Relaxed surfaces of C18Li8Ga3 (P3m1)

Miller indices refer to the conventional cell with roughly a = 4.3 Å, c = 37.4 Å. A slab's termination, or an adsorbate's site, needn't be the most stable one. Unless it was free, the lattice is the bulk crystal's, which may come from another functional.

A (0001) slab (36 C, 6 Ga and 16 Li atoms), relaxed in r2SCAN+rVV10 with the first 40 atoms held:
58
Lattice="4.3047 0 0 -2.1524 3.728 0 0 0 49.0955" pbc="T T F"
Li 2.152 1.243 11.587
Li 0 2.485 12.82
Li 0 0 13.767
Ga 2.152 1.243 14.481
Ga 0 2.485 15.47
Li 0 0 16.343
Li 2.152 1.243 17.265
Li 0 2.485 18.193
Ga 0 0 19.217
Ga 2.152 1.243 20.036
Li 0 2.485 20.745
Li 0 0 22
C 1.436 0 23.968
C 2.869 0 23.968
C -0.718 1.243 23.968
C 0.718 1.243 23.968
C -1.435 2.484 23.968
C 1.435 2.484 23.968
Li 0 0 25.776
C 1.436 0 27.587
C 2.868 0 27.587
C -0.718 1.244 27.587
C 0.718 1.244 27.587
C -1.434 2.484 27.587
C 1.434 2.484 27.587
Li 0 0 29.4
C 1.436 0 31.211
C 2.868 0 31.211
C -0.718 1.244 31.211
C 0.718 1.244 31.211
C -1.434 2.484 31.211
C 1.434 2.484 31.211
Li 0 0 33.014
C 1.436 0 34.818
C 2.868 0 34.818
C -0.718 1.244 34.818
C 0.718 1.244 34.818
C -1.434 2.484 34.818
C 1.434 2.484 34.818
Li 0 0 36.63
Li 0 2.485 7.23
Li 0 0 8.279
Ga 2.152 1.243 8.866
Ga 0 2.485 9.96
Li 0 0 10.75
C 1.436 0 38.434
C 2.868 0 38.434
C -0.718 1.244 38.434
C 0.718 1.244 38.434
C -1.434 2.484 38.434
C 1.434 2.484 38.434
Li 0 0 40.261
C 1.435 0 42.099
C 2.87 0 42.099
C -0.717 1.242 42.099
C 0.717 1.242 42.099
C -1.435 2.486 42.099
C 1.435 2.486 42.099

A (10-11) slab (108 C, 18 Ga and 48 Li atoms), relaxed in r2SCAN+rVV10 with the first 66 atoms held:
174
Lattice="4.3047 0 0 2.1524 37.2609 0 0 0 25.0752" pbc="T T F"
Li 2.152 8.409 10.482
C 3.587 33.209 10.479
C 5.023 33.209 10.479
C 1.434 22.284 10.627
C 2.87 22.284 10.627
Li 2.152 10.972 10.739
C 3.587 36.814 10.841
C 5.022 36.814 10.841
Li 4.305 1.581 11.044
Ga 2.152 13.832 11.027
C 2.87 25.889 10.989
C 5.739 25.889 10.989
Ga 4.305 4.408 11.328
Li 2.152 16.601 11.305
C 2.87 29.478 11.35
C 5.739 29.478 11.35
C 3.588 18.559 11.502
C 5.021 18.559 11.502
Li 4.305 7.342 11.623
Li 2.152 20.357 11.683
C 2.87 33.085 11.713
C 5.739 33.085 11.713
Ga 4.305 9.979 11.888
C 3.589 22.16 11.864
C 5.021 22.16 11.864
Li 2.152 23.963 12.046
C 2.87 36.69 12.076
C 5.739 36.69 12.076
Li 4.305 12.688 12.161
C 3.589 25.765 12.227
C 5.021 25.765 12.227
Li 4.305 15.227 12.416
Li 2.152 27.559 12.407
Ga 2.152 3.319 12.468
C 3.589 29.354 12.588
C 5.021 29.354 12.588
Li 2.152 5.991 12.736
C 1.435 18.434 12.739
C 2.87 18.434 12.739
Li 2.152 31.157 12.769
Ga 2.152 8.87 13.026
C 3.589 32.96 12.95
C 5.021 32.96 12.95
C 1.434 22.035 13.102
C 2.871 22.035 13.102
Li 2.152 34.762 13.132
Li 2.152 11.641 13.304
C 3.588 36.565 13.312
C 5.022 36.565 13.312
C 2.87 25.641 13.464
C 5.739 25.641 13.464
Li 4.305 2.515 13.636
Ga 2.152 14.398 13.582
C 2.87 29.229 13.825
C 5.739 29.229 13.825
Li 4.305 5.009 13.886
C 3.587 18.31 13.974
C 5.023 18.31 13.974
Li 4.305 8.036 14.191
C 2.871 32.836 14.188
C 5.739 32.836 14.188
C 3.587 21.911 14.336
C 5.023 21.911 14.336
Li 4.305 10.599 14.449
C 2.87 36.441 14.55
C 5.74 36.441 14.55
Li 2.152 0.085 5.627
Li 4.305 18.174 6.524
Li 4.305 28 6.493
Li 4.305 10.82 6.808
Li 4.305 31.662 6.897
Li 4.305 23.767 7.126
Li 4.305 35.295 7.14
C 2.864 37.153 7.11
C 5.746 37.153 7.11
C 3.649 26.072 7.344
C 4.961 26.072 7.344
Ga 4.305 15.371 7.47
Li 4.305 20.806 7.477
Li 2.152 1.812 7.58
C 3.643 29.719 7.699
C 4.967 29.719 7.699
Li 2.152 7.945 7.768
C 1.453 19.012 7.802
C 2.852 19.012 7.802
Li 2.152 16.899 8.055
C 3.643 33.386 8.066
C 4.967 33.386 8.066
Li 2.152 13.556 8.22
C 1.472 22.478 8.173
C 2.832 22.478 8.173
Ga 2.152 10.553 8.255
Ga 2.152 5.094 8.436
C 3.565 37.048 8.37
C 5.044 37.048 8.37
C 2.86 26.01 8.535
C 5.75 26.01 8.535
Ga 4.305 3.719 8.692
C 2.862 29.653 8.896
C 5.748 29.653 8.896
C 3.577 18.907 9.034
C 5.033 18.907 9.034
Li 4.305 6.396 9.08
Ga 4.305 9.322 9.182
C 2.861 33.316 9.263
C 5.749 33.316 9.263
Li 4.305 12.094 9.436
C 3.584 22.395 9.389
C 5.026 22.395 9.389
C 2.871 36.93 9.614
C 5.739 36.93 9.614
Ga 4.305 14.773 9.839
C 3.59 25.962 9.752
C 5.019 25.962 9.752
Li 2.152 3.15 10.042
C 3.589 29.575 10.113
C 5.02 29.575 10.113
C 1.432 18.73 10.267
C 2.873 18.73 10.267
Ga 4.305 13.223 14.654
C 3.588 25.538 14.701
C 5.022 25.538 14.701
Ga 2.152 3.731 14.992
Li 4.305 15.665 15.028
C 1.435 17.905 15.137
C 2.87 17.905 15.137
C 3.589 29.153 15.064
C 5.021 29.153 15.064
C 3.591 32.767 15.427
C 5.019 32.767 15.427
Ga 2.152 9.44 15.57
C 1.436 21.864 15.562
C 2.868 21.864 15.562
Li 2.152 6.608 15.684
C 3.567 36.41 15.801
C 5.042 36.41 15.801
C 2.861 25.469 15.918
C 5.748 25.469 15.918
Li 2.152 14.195 16.219
C 3.581 17.238 16.19
C 5.029 17.238 16.19
Ga 4.305 4.087 16.316
C 2.862 29.098 16.282
C 5.748 29.098 16.282
Li 2.152 1.113 16.54
C 2.861 32.7 16.651
C 5.749 32.7 16.651
Ga 4.305 8.886 16.777
C 3.576 21.875 16.794
C 5.033 21.875 16.794
Li 4.305 11.809 17.015
C 1.434 16.246 16.97
C 2.87 16.246 16.97
C 3.645 25.467 17.115
C 4.965 25.467 17.115
Li 4.305 34.686 17.136
C 2.865 36.509 17.061
C 5.745 36.509 17.061
C 3.643 29.057 17.478
C 4.966 29.057 17.478
Li 2.152 4.059 17.725
Li 4.305 6.427 17.731
Ga 4.305 14.905 17.718
C 3.647 32.557 17.836
C 4.963 32.557 17.836
C 1.463 21.975 18.031
C 2.842 21.975 18.031
Li 2.152 8.998 18.211
Li 4.305 23.616 18.242
Li 4.305 27.141 18.313
Li 4.305 36.714 18.569
Li 4.305 30.707 18.746
Li 2.152 15.541 18.909
Li 4.305 21.198 19.224

A (0001) slab (36 C, 6 Ga and 16 Li atoms), relaxed in r2SCAN+rVV10 with the first 40 atoms held:
58
Lattice="4.3047 0 0 -2.1524 3.728 0 0 0 49.1661" pbc="T T F"
Li 0 0 12.462
C 1.436 0 14.272
C 2.868 0 14.272
C -0.718 1.244 14.272
C 0.718 1.244 14.272
C -1.434 2.484 14.272
C 1.434 2.484 14.272
Li 0 0 16.076
C 1.436 0 17.879
C 2.868 0 17.879
C -0.718 1.244 17.879
C 0.718 1.244 17.879
C -1.434 2.484 17.879
C 1.434 2.484 17.879
Li 0 0 19.691
C 1.436 0 21.504
C 2.868 0 21.504
C -0.718 1.244 21.504
C 0.718 1.244 21.504
C -1.434 2.484 21.504
C 1.434 2.484 21.504
Li 0 0 23.315
C 1.435 0 25.127
C 2.869 0 25.127
C -0.718 1.243 25.127
C 0.718 1.243 25.127
C -1.435 2.485 25.127
C 1.435 2.485 25.127
Li 0 2.485 27.166
Li 0 0 28.354
Ga 2.152 1.243 29.037
Ga 0 2.485 30.007
Li 0 0 30.861
Li 2.152 1.243 31.723
Li 0 2.485 32.956
Li 0 0 33.903
Ga 2.152 1.243 34.616
Ga 0 2.485 35.606
Li 0 0 36.479
Li 2.152 1.243 37.401
C 1.435 0 6.996
C 2.87 0 6.996
C -0.717 1.242 6.996
C 0.717 1.242 6.996
C -1.435 2.486 6.996
C 1.435 2.486 6.996
Li 0 0 8.832
C 1.436 0 10.656
C 2.868 0 10.656
C -0.718 1.244 10.656
C 0.718 1.244 10.656
C -1.434 2.484 10.656
C 1.434 2.484 10.656
Li 0 2.485 38.323
Ga 0 0 39.249
Ga 2.152 1.243 40.266
Li 0 2.485 40.842
Li 0 0 41.97

A (10-13) slab (108 C, 18 Ga and 48 Li atoms), relaxed in r2SCAN+rVV10 with the first 67 atoms held:
174
Lattice="4.3047 0 0 2.1524 38.7241 0 0 0 24.8899" pbc="T T F"
Ga 4.305 8.416 10.494
Li 2.152 4.461 10.599
C 2.87 25.868 10.568
C 5.739 25.868 10.568
Li 4.305 0.564 10.722
C 3.587 22.04 10.709
C 5.023 22.04 10.709
C 1.436 18.217 10.855
C 2.869 18.217 10.855
Li 2.152 31.415 10.942
Li 2.152 14.771 11.113
Li 4.305 11.081 11.298
C 2.87 36.978 11.322
C 5.739 36.978 11.322
Li 4.305 19.947 11.377
Ga 4.305 3.284 11.542
Li 2.152 7.374 11.478
C 3.589 33.151 11.466
C 5.021 33.151 11.466
C 2.87 29.321 11.61
C 5.739 29.321 11.61
C 3.587 25.51 11.756
C 5.023 25.51 11.756
C 1.436 21.681 11.9
C 2.868 21.681 11.9
C 3.587 17.857 12.045
C 5.023 17.857 12.045
Li 2.152 34.884 11.989
Ga 4.305 13.734 12.099
Li 2.152 9.84 12.222
Li 4.305 6.108 12.394
Li 4.305 23.417 12.423
Ga 2.152 1.998 12.452
C 3.588 36.619 12.512
C 5.022 36.619 12.512
C 2.871 32.791 12.657
C 5.739 32.791 12.657
C 3.587 28.963 12.797
C 5.023 28.963 12.797
C 1.436 25.15 12.946
C 2.868 25.15 12.946
Ga 2.152 12.591 13.052
C 3.587 21.322 13.091
C 5.023 21.322 13.091
Li 2.152 4.569 13.228
Ga 4.305 8.645 13.159
C 1.434 17.499 13.233
C 2.87 17.499 13.233
Li 4.305 0.985 13.444
Li 4.305 26.877 13.467
C 2.87 36.26 13.703
C 5.74 36.26 13.703
C 3.587 32.433 13.844
C 5.023 32.433 13.844
Li 4.305 11.252 13.946
Li 2.152 15.256 13.856
C 2.868 28.604 13.988
C 5.741 28.604 13.988
Ga 2.152 7.339 14.063
C 3.587 24.791 14.137
C 5.023 24.791 14.137
Li 4.305 3.384 14.168
C 1.434 20.964 14.278
C 2.87 20.964 14.278
Li 4.305 38.212 14.291
C 3.588 17.14 14.424
C 5.021 17.14 14.424
Li 2.152 20.92 6.536
Li 4.305 4.776 6.637
Li 2.152 25.184 6.771
C 1.497 23.14 7.229
C 2.808 23.14 7.229
Li 4.305 35.66 7.153
Li 4.305 32.537 7.261
C 3.629 19.513 7.388
C 4.98 19.513 7.388
Li 2.152 28.751 7.425
Li 2.152 1.588 7.526
Li 4.305 17.188 7.459
Li 2.152 12.616 7.635
Li 4.305 8.68 7.787
C 2.834 34.221 7.91
C 5.775 34.221 7.91
C 3.652 38.187 7.872
C 4.957 38.187 7.872
Ga 2.152 4.423 8.06
C 3.642 30.379 8.073
C 4.968 30.379 8.073
C 1.492 26.677 8.28
C 2.812 26.677 8.28
C 3.598 22.749 8.356
C 5.012 22.749 8.356
Ga 2.152 15.159 8.492
C 1.437 18.983 8.483
C 2.868 18.983 8.483
Li 2.152 7.108 8.726
Li 4.305 11.121 8.794
Ga 4.305 3.275 8.951
C 2.858 37.718 8.971
C 5.751 37.718 8.971
C 3.583 33.882 9.087
C 5.026 33.882 9.087
C 2.867 30.07 9.249
C 5.743 30.07 9.249
Ga 4.305 13.895 9.273
C 3.597 26.279 9.416
C 5.013 26.279 9.416
Ga 2.152 9.736 9.469
C 1.438 22.394 9.522
C 2.867 22.394 9.522
Li 4.305 5.767 9.585
C 3.585 18.583 9.658
C 5.025 18.583 9.658
C 3.591 37.323 10.134
C 5.018 37.323 10.134
Li 2.152 12.442 10.298
Li 4.305 16.35 10.288
C 2.87 33.517 10.271
C 5.739 33.517 10.271
C 3.59 29.687 10.428
C 5.02 29.687 10.428
Li 4.305 13.737 14.819
Li 4.305 6.374 14.883
C 3.586 35.839 14.879
C 5.023 35.839 14.879
Li 2.152 9.875 14.992
C 2.869 32.04 15.001
C 5.74 32.04 15.001
C 3.585 28.292 15.188
C 5.025 28.292 15.188
Ga 2.152 2.046 15.315
C 1.437 24.468 15.334
C 2.867 24.468 15.334
C 3.597 20.562 15.436
C 5.012 20.562 15.436
C 1.437 16.75 15.593
C 2.868 16.75 15.593
Ga 2.152 12.516 15.699
Ga 4.305 0.693 15.99
C 2.877 35.384 16.03
C 5.733 35.384 16.03
Li 2.152 4.953 16.116
C 3.587 31.704 16.185
C 5.022 31.704 16.185
C 2.866 27.967 16.376
C 5.743 27.967 16.376
Li 4.305 8.933 16.488
C 3.596 24.159 16.513
C 5.013 24.159 16.513
C 1.492 20.176 16.575
C 2.813 20.176 16.575
Ga 4.305 11.669 16.679
Ga 2.152 7.547 16.802
C 3.636 16.409 16.762
C 4.973 16.409 16.762
Li 4.305 3.238 16.995
Li 4.305 37.092 16.975
C 3.609 34.805 17.128
C 5 34.805 17.128
Ga 4.305 6.207 17.288
Li 2.152 18.067 17.404
C 2.832 31.537 17.414
C 5.778 31.537 17.414
C 3.635 27.585 17.53
C 4.974 27.585 17.53
Li 4.305 14.541 17.662
C 1.496 23.825 17.659
C 2.809 23.825 17.659
Li 2.152 10.465 17.808
Li 4.305 32.965 17.895
Li 2.152 21.737 18.04
Li 4.305 29.999 18.094
Li 2.152 33.698 18.106
Li 2.152 26.118 18.347

A (01-11) slab (108 C, 18 Ga and 48 Li atoms), relaxed in r2SCAN+rVV10 with the first 64 atoms held:
174
Lattice="4.3047 0 0 -2.1524 37.2609 0 0 0 25.1711" pbc="T T F"
C -0.718 30.348 10.55
C 0.718 30.348 10.55
Li 2.152 3.634 10.739
Li 0 16.222 10.722
C -0.718 26.76 10.911
C 0.718 26.76 10.911
Li 0 13.683 10.978
C 0.717 0.423 11.062
C 3.588 0.423 11.062
Li 0 35.881 11.243
Ga 0 10.973 11.25
C -0.718 23.154 11.273
C 0.718 23.154 11.273
C -1.436 34.079 11.425
C 1.436 34.079 11.425
Li 0 8.337 11.515
C -0.718 19.553 11.636
C 0.718 19.553 11.636
Li 0 32.276 11.606
Ga 0 5.403 11.81
C -1.436 30.473 11.787
C 1.436 30.473 11.787
Ga 2.152 15.641 12.03
Li 0 28.678 11.968
Li 0 2.576 12.095
C -1.436 26.884 12.148
C 1.436 26.884 12.148
C 1.435 0.548 12.299
C 2.87 0.548 12.299
Li 2.152 12.884 12.307
Li 0 25.082 12.329
C 1.436 23.279 12.511
C 2.868 23.279 12.511
Ga 2.152 10.114 12.586
Li 0 21.476 12.692
C -0.718 34.204 12.662
C 0.718 34.204 12.662
Li 2.152 7.235 12.875
C 1.436 19.678 12.873
C 2.869 19.678 12.873
C -0.718 30.597 13.025
C 0.718 30.597 13.025
Ga 2.152 4.563 13.144
Li 0 17.72 13.07
Ga 0 14.951 13.348
C -0.718 27.008 13.386
C 0.718 27.008 13.386
C 0.718 0.672 13.535
C 3.587 0.672 13.535
Li 0 12.091 13.636
C -0.718 23.403 13.748
C 0.718 23.403 13.748
Li 0 9.528 13.893
C -1.434 34.328 13.896
C 1.434 34.328 13.896
C -0.718 19.802 14.11
C 0.718 19.802 14.11
Li 0 6.501 14.198
C -1.434 30.721 14.259
C 1.434 30.721 14.259
Li 0 4.007 14.449
Li 2.152 16.595 14.432
C -1.434 27.133 14.62
C 1.434 27.133 14.62
Li 2.153 24.51 6.453
Li 0 4.655 6.693
Li 2.152 20.788 6.832
Li 2.153 35.212 6.814
Li 0 11.869 6.908
Li 2.152 13.644 7.136
Li 2.152 28.817 7.082
C -1.496 26.458 7.272
C 1.496 26.459 7.272
Li 2.153 31.844 7.32
Li 2.152 7.854 7.452
C -0.667 36.896 7.473
C 0.667 36.896 7.473
Ga 2.152 10.605 7.554
C 1.49 22.734 7.638
C 2.814 22.734 7.638
Li 2.153 16.933 7.66
C -0.67 33.646 7.756
C 0.67 33.646 7.756
Li 2.153 1.913 7.977
C 1.491 19.016 8.019
C 2.813 19.016 8.019
Ga 2.152 4.911 8.147
C -0.68 30.146 8.096
C 0.68 30.146 8.096
Ga 0 14.422 8.35
C -0.707 26.578 8.46
C 0.708 26.578 8.459
C 0.717 0.045 8.604
C 3.588 0.045 8.604
Ga 0 9.725 8.659
C -0.709 22.887 8.827
C 0.709 22.887 8.827
C -1.435 33.781 8.95
C 1.435 33.781 8.95
Li 0 6.863 8.993
C -0.709 19.214 9.201
C 0.709 19.214 9.201
C -1.432 30.237 9.311
C 1.432 30.237 9.311
Ga 0 4.264 9.403
Ga 2.152 14.812 9.629
Li 2.152 12.029 9.712
C -1.438 26.665 9.675
C 1.438 26.665 9.675
C 1.434 0.281 9.823
C 2.871 0.281 9.823
Li 2.152 9.26 10.043
C 1.437 23.024 10.039
C 2.868 23.024 10.039
C -0.718 33.938 10.182
C 0.718 33.938 10.182
C 1.437 19.401 10.408
C 2.868 19.401 10.408
Li 2.152 6.17 10.47
Li 2.152 14.069 14.688
C 1.436 0.732 14.765
C 2.869 0.732 14.765
C 1.437 23.529 14.982
C 2.868 23.529 14.982
Ga 2.152 11.391 15.061
C -0.716 34.414 15.12
C 0.716 34.414 15.12
Li 2.152 8.718 15.284
C 1.438 19.927 15.345
C 2.867 19.927 15.345
C -0.715 30.848 15.475
C 0.715 30.848 15.475
Ga 2.152 5.579 15.56
Ga 0 15.869 15.783
C -0.708 27.305 15.83
C 0.708 27.305 15.83
C 0.716 0.74 15.995
C 3.588 0.74 15.995
Li 0 13.193 16.025
C -0.708 23.666 16.194
C 0.708 23.666 16.194
Ga 0 10.496 16.366
C -1.434 34.471 16.352
C 1.434 34.471 16.352
C -0.71 20.078 16.564
C 0.71 20.078 16.564
C -1.434 30.969 16.699
C 1.434 30.969 16.699
Ga 0 5.089 16.898
Li 0 7.715 16.852
Li 2.152 2.849 17.01
Ga 2.152 15.399 17.02
C -1.493 27.459 17.021
C 1.493 27.459 17.021
C 1.49 0.613 17.192
C 2.815 0.613 17.192
Li 2.153 18.182 17.287
C 1.491 23.813 17.381
C 2.813 23.813 17.381
Li 2.153 12.718 17.596
C -0.666 34.514 17.557
C 0.666 34.514 17.557
C 1.492 20.332 17.731
C 2.813 20.332 17.731
Li 2.152 9.922 17.804
C -0.665 31.055 17.904
C 0.665 31.055 17.904
Li 2.152 36.267 18.097
Li 2.152 25.731 18.205
Li 2.152 29.345 18.235
Li 2.152 5.775 18.254
Li 2.153 32.858 18.39
Li 0 15.367 18.474
Li 2.155 22.148 18.67

A (10-10) slab (108 C, 18 Ga and 48 Li atoms), relaxed in r2SCAN+rVV10 with the first 58 atoms held:
174
Lattice="4.3047 0 0 0 37.0739 0 0 0 24.0037" pbc="T T F"
C 0.718 0.051 10.759
C 3.587 0.051 10.759
Ga 2.152 3.961 10.759
Li 2.152 6.646 10.759
Ga 2.152 9.54 10.759
Li 2.152 12.324 10.759
Ga 2.152 15.095 10.759
C 0.718 19.027 10.758
C 3.587 19.027 10.758
C 0.718 22.646 10.758
C 3.587 22.646 10.758
C 0.718 26.27 10.758
C 3.587 26.27 10.758
C 0.718 29.877 10.758
C 3.587 29.877 10.758
C 0.718 33.502 10.758
C 3.587 33.502 10.758
C 1.435 0.051 12.002
C 2.869 0.051 12.002
Li 0 3.278 12.002
Li 0 5.784 12.002
Li 0 8.826 12.002
Li 0 11.402 12.002
Ga 0 14.276 12.002
Li 0 17.06 12.002
C 1.436 19.027 12.002
C 2.869 19.027 12.002
Li 0 20.835 12.002
C 1.436 22.646 12.002
C 2.868 22.646 12.002
Li 0 24.459 12.002
C 1.436 26.27 12.002
C 2.868 26.27 12.002
Li 0 28.073 12.002
C 1.436 29.877 12.002
C 2.868 29.877 12.002
Li 0 31.689 12.002
C 1.436 33.502 12.002
C 2.868 33.502 12.002
Li 0 35.313 12.002
C 0.717 0.051 13.245
C 3.587 0.051 13.245
Li 2.152 2.089 13.245
Ga 2.152 4.93 13.245
Li 2.152 7.879 13.245
Ga 2.152 10.529 13.245
Li 2.152 13.252 13.245
Li 2.152 15.804 13.245
C 0.718 19.027 13.245
C 3.587 19.027 13.245
C 0.718 22.646 13.246
C 3.587 22.646 13.246
C 0.718 26.27 13.246
C 3.587 26.27 13.246
C 0.718 29.877 13.246
C 3.587 29.877 13.246
C 0.718 33.502 13.246
C 3.587 33.502 13.246
Li 0 12.336 4.901
Li 2.152 2.118 5.732
Li 2.152 16.691 6.012
Li 2.152 24.298 6.153
Li 2.152 28.118 6.184
Li 2.152 31.937 6.155
Li 2.152 12.839 6.562
Li 2.152 20.308 6.581
Li 0 8.849 6.662
Ga 0 14.279 6.8
Li 2.152 36.027 6.932
C 1.491 22.377 7.111
C 2.814 22.377 7.111
C 1.49 26.193 7.098
C 2.815 26.193 7.098
C 1.49 30.049 7.101
C 2.815 30.049 7.101
C 1.492 33.859 7.119
C 2.813 33.859 7.119
C 1.464 18.198 7.209
C 2.841 18.198 7.209
C 1.453 1.139 7.257
C 2.851 1.139 7.257
Ga 0 11.639 7.383
Li 0 2.583 7.46
Ga 0 6.195 7.486
Li 0 16.788 7.539
Li 2.152 4.668 8.118
Li 2.152 10.301 8.18
C 0.727 0.538 8.342
C 3.578 0.538 8.342
Ga 2.152 14.77 8.265
C 0.724 18.76 8.308
C 3.581 18.76 8.308
C 0.709 22.5 8.304
C 3.596 22.5 8.304
C 0.709 26.229 8.299
C 3.595 26.229 8.299
C 0.709 29.973 8.3
C 3.595 29.973 8.3
C 0.708 33.713 8.308
C 3.597 33.713 8.308
Li 0 7.958 9.442
Li 0 13.542 9.423
C 1.436 0.213 9.536
C 2.868 0.213 9.536
C 1.436 18.958 9.528
C 2.868 18.958 9.528
C 1.438 22.592 9.52
C 2.867 22.592 9.52
C 1.437 26.254 9.518
C 2.868 26.254 9.518
C 1.437 29.915 9.518
C 2.868 29.915 9.518
C 1.439 33.583 9.522
C 2.866 33.583 9.522
Ga 0 4.857 9.626
Ga 0 10.569 9.643
Ga 0 9.546 14.392
C 1.431 0.105 14.488
C 2.873 0.105 14.488
Ga 0 14.847 14.542
C 1.434 18.998 14.49
C 2.87 18.998 14.49
C 1.437 22.665 14.485
C 2.868 22.665 14.485
C 1.437 26.298 14.486
C 2.868 26.298 14.486
C 1.437 29.926 14.485
C 2.868 29.926 14.485
C 1.436 33.565 14.484
C 2.868 33.565 14.484
Ga 0 4.177 14.582
Li 0 6.844 14.795
Li 0 12.119 14.908
C 0.725 0.247 15.71
C 3.58 0.247 15.71
Ga 2.152 14.234 15.731
C 0.732 18.993 15.723
C 3.573 18.993 15.723
C 0.709 22.698 15.704
C 3.595 22.698 15.704
C 0.709 26.343 15.704
C 3.596 26.343 15.704
C 0.709 30.003 15.702
C 3.596 30.003 15.702
C 0.709 33.671 15.699
C 3.596 33.671 15.699
Li 2.152 8.964 15.846
Li 2.152 5.357 15.916
Li 2.152 17.05 16.128
Li 2.152 2.618 16.823
C 1.452 0.574 16.91
C 2.853 0.574 16.91
Ga 0 9.943 16.928
C 1.49 22.746 16.902
C 2.815 22.746 16.902
C 1.49 26.402 16.901
C 2.815 26.402 16.901
C 1.49 30.107 16.896
C 2.815 30.107 16.896
C 1.49 33.816 16.889
C 2.814 33.816 16.889
C 1.446 19.038 16.971
C 2.859 19.038 16.971
Ga 0 4.382 17.084
Li 2.152 11.701 17.091
Li 0 14.159 17.196
Li 0 7.212 17.743
Li 2.152 20.856 17.779
Li 2.152 35.719 17.765
Li 2.152 24.564 17.913
Li 2.152 28.241 17.885
Li 2.152 31.939 17.882
Li 0 1.423 18.106
Li 0 18.808 18.339

A (01-13) slab (108 C, 18 Ga and 48 Li atoms), relaxed in r2SCAN+rVV10 with the first 60 atoms held:
174
Lattice="4.3047 0 0 -2.1524 38.7241 0 0 0 24.4475" pbc="T T F"
Ga 0 2.356 10.279
Ga 2.152 14.093 10.633
Li 2.152 31.415 10.599
C 1.436 18.216 10.687
C 2.869 18.216 10.687
Ga 0 9.363 10.762
C -0.718 22.04 10.832
C 0.718 22.04 10.832
Li 2.152 4.461 10.942
C -1.434 25.868 10.973
C 1.434 25.868 10.973
C -0.716 29.68 11.122
C 0.716 29.68 11.122
Li 0 16.333 11.255
C -1.434 33.51 11.266
C 1.434 33.51 11.266
Li 2.152 11.44 11.433
C -0.718 37.337 11.408
C 0.718 37.337 11.408
Li 0 6.826 11.527
Li 2.152 27.953 11.643
Li 2.152 2.061 11.666
C -0.718 18.576 11.877
C 0.718 18.576 11.877
C 1.434 22.399 12.02
C 2.87 22.399 12.02
Ga 0 13.668 12.059
Ga 2.152 8.774 12.237
C -0.716 26.227 12.164
C 0.716 26.227 12.164
C -1.434 30.039 12.313
C 1.434 30.039 12.313
Ga 0 4.002 12.379
C -0.718 33.868 12.454
C 0.718 33.868 12.454
C -1.435 37.696 12.598
C 1.435 37.696 12.598
Li 2.152 24.493 12.687
Li 2.152 15.489 12.807
Li 0 10.916 12.889
Li 2.152 6.004 13.073
C 1.434 18.934 13.065
C 2.87 18.934 13.065
Li 0 35.961 13.122
Li 0 1.282 13.199
C -0.716 22.758 13.211
C 0.716 22.758 13.211
C -1.434 26.586 13.355
C 1.434 26.586 13.355
Li 2.152 13.046 13.544
C -0.718 30.398 13.501
C 0.718 30.398 13.501
Li 0 8.45 13.633
C -1.436 34.227 13.645
C 1.436 34.227 13.645
Li 2.152 21.024 13.734
Ga 2.152 3.433 13.848
C -0.717 38.055 13.789
C 0.717 38.055 13.789
Li 0 32.492 14.168
Li 2.152 36.707 6.098
Li 0 23.434 6.26
Li 0 8.942 6.451
Li 0 27.489 6.643
Li 2.152 15.035 6.673
Li 2.152 4.46 6.806
Li 0 30.484 6.83
C 1.491 22.058 7.18
C 2.813 22.058 7.18
Li 2.152 34.089 7.158
C -0.655 25.33 7.363
C 0.655 25.33 7.363
Ga 0 11.497 7.496
C -1.471 28.903 7.496
C 1.471 28.903 7.496
Li 0 1.963 7.623
Ga 2.152 6.969 7.561
C -0.686 16.238 7.595
C 0.686 16.238 7.595
C -0.665 32.554 7.705
C 0.665 32.554 7.705
C -1.473 36.226 7.881
C 1.473 36.226 7.881
Li 0 14.354 8.366
C -0.718 21.862 8.365
C 0.718 21.862 8.365
Ga 2.152 12.598 8.513
C 1.432 17.094 8.469
C 2.873 17.094 8.469
C 1.445 25.44 8.55
C 2.86 25.44 8.55
Li 2.152 9.8 8.679
C -0.722 29.09 8.703
C 0.722 29.09 8.703
Ga 0 7.689 8.771
Ga 2.152 2.711 8.889
C -1.437 32.794 8.899
C 1.437 32.794 8.899
Li 0 4.934 9.003
C -0.716 36.513 9.068
C 0.716 36.513 9.068
Li 2.152 0.034 9.359
C -0.725 17.733 9.529
C 0.725 17.733 9.529
Li 0 19.987 9.633
C 1.433 21.868 9.607
C 2.872 21.868 9.607
C -0.716 25.613 9.758
C 0.716 25.613 9.758
C -1.434 29.355 9.914
C 1.434 29.355 9.914
Li 2.152 7.442 10.124
Li 0 12.085 10.054
C -0.715 33.154 10.084
C 0.715 33.154 10.084
C -1.434 36.918 10.236
C 1.434 36.918 10.236
Ga 0 14.901 14.346
C -0.717 19.28 14.252
C 0.717 19.28 14.252
C 1.436 23.078 14.418
C 2.868 23.078 14.418
Ga 2.152 10.475 14.478
C -0.716 26.826 14.573
C 0.716 26.826 14.573
Li 0 5.257 14.67
C -1.433 30.597 14.722
C 1.433 30.597 14.722
C -0.722 34.669 14.821
C 0.722 34.669 14.821
C -1.436 38.497 14.95
C 1.436 38.497 14.95
Li 0 12.294 15.036
Li 2.152 7.85 15.174
C 1.428 19.559 15.466
C 2.877 19.559 15.466
Ga 2.152 15.116 15.584
C -0.72 23.327 15.633
C 0.72 23.327 15.633
Li 0 2.547 15.67
C -1.445 26.98 15.784
C 1.445 26.98 15.784
Ga 0 9.785 15.892
C -1.439 35.237 15.92
C 1.439 35.237 15.92
C -0.717 30.614 15.961
C 0.717 30.614 15.961
C 1.434 0.289 16.071
C 2.871 0.289 16.071
Ga 2.152 4.976 16.155
Li 2.152 12.458 16.633
C -0.694 19.545 16.703
C 0.694 19.545 16.703
C 1.472 23.471 16.849
C 2.833 23.471 16.849
Li 0 7.108 16.867
C -0.665 35.945 16.886
C 0.665 35.945 16.886
Li 0 15.308 17.027
Li 2.152 18.059 16.965
C -0.655 27.072 16.974
C 0.655 27.072 16.974
C 0.686 0.965 17.102
C 3.619 0.965 17.102
C -1.493 30.415 17.139
C 1.493 30.415 17.139
Li 2.152 9.625 17.346
Li 0 21.911 17.32
Ga 0 4.466 17.476
Li 0 24.89 17.692
Li 2.152 37.439 17.68
Li 2.152 2.328 17.989
Li 0 29.007 18.041
Li 0 19.104 18.46
